Relaxed surfaces of CoSi (Pm-3m)

Miller indices refer to the conventional cell with roughly a = 2.8 Å. A slab's termination, or an adsorbate's site, needn't be the most stable one. Unless it was free, the lattice is the bulk crystal's, which may come from another functional.

A (110) slab (7 Co and 7 Si atoms, net moment 5.4 μB), relaxed in r2SCAN:
14
Lattice="2.7631 0 0 0 3.9076 0 0 0 25.7429" pbc="T T F"
Si 1.382 1.954 6.941
Co 0 0 7.135
Si 1.382 0 8.947
Co 0 1.954 9.038
Co 0 0 10.949
Si 1.382 1.954 10.915
Si 1.382 0 12.871
Co 0 1.954 12.871
Co 0 0 14.794
Si 1.382 1.954 14.827
Co 0 1.954 16.705
Si 1.382 0 16.796
Co 0 0 18.608
Si 1.382 1.954 18.802

A (211) slab (20 Co and 20 Si atoms, net moment 14.1 μB), relaxed in r2SCAN:
40
Lattice="4.7859 0 0 0 7.8153 0 0 0 25.3004" pbc="T T F"
Si 2.351 0 7.098
Co 4.753 0 7.268
Si 0.816 1.95 8.085
Si 0.816 5.865 8.085
Co 3.202 1.88 8.311
Co 3.202 5.935 8.311
Si 4.051 3.908 8.969
Si 3.985 0 9.349
Co 1.609 3.908 9.252
Co 1.579 0 9.42
Si 2.39 1.985 10.396
Si 2.39 5.83 10.396
Co 0.005 1.981 10.455
Co 0.005 5.834 10.455
Si 0.788 0 11.543
Si 0.802 3.908 11.485
Co 3.186 3.908 11.534
Co 3.183 0 11.573
Co 1.595 1.974 12.65
Si 3.988 1.976 12.65
Co 1.595 5.841 12.65
Si 3.988 5.839 12.65
Co 0.008 0 13.728
Si 2.403 0 13.758
Co 0.005 3.908 13.766
Si 2.389 3.908 13.815
Co 3.185 1.981 14.845
Co 3.185 5.834 14.845
Si 0.801 1.985 14.904
Si 0.801 5.83 14.904
Co 1.611 0 15.88
Si 3.991 0 15.951
Co 1.582 3.908 16.049
Si 3.926 3.908 16.331
Co 4.775 1.88 16.99
Co 4.775 5.935 16.99
Si 2.375 1.95 17.215
Si 2.375 5.865 17.215
Co 3.224 0 18.032
Si 0.84 0 18.202
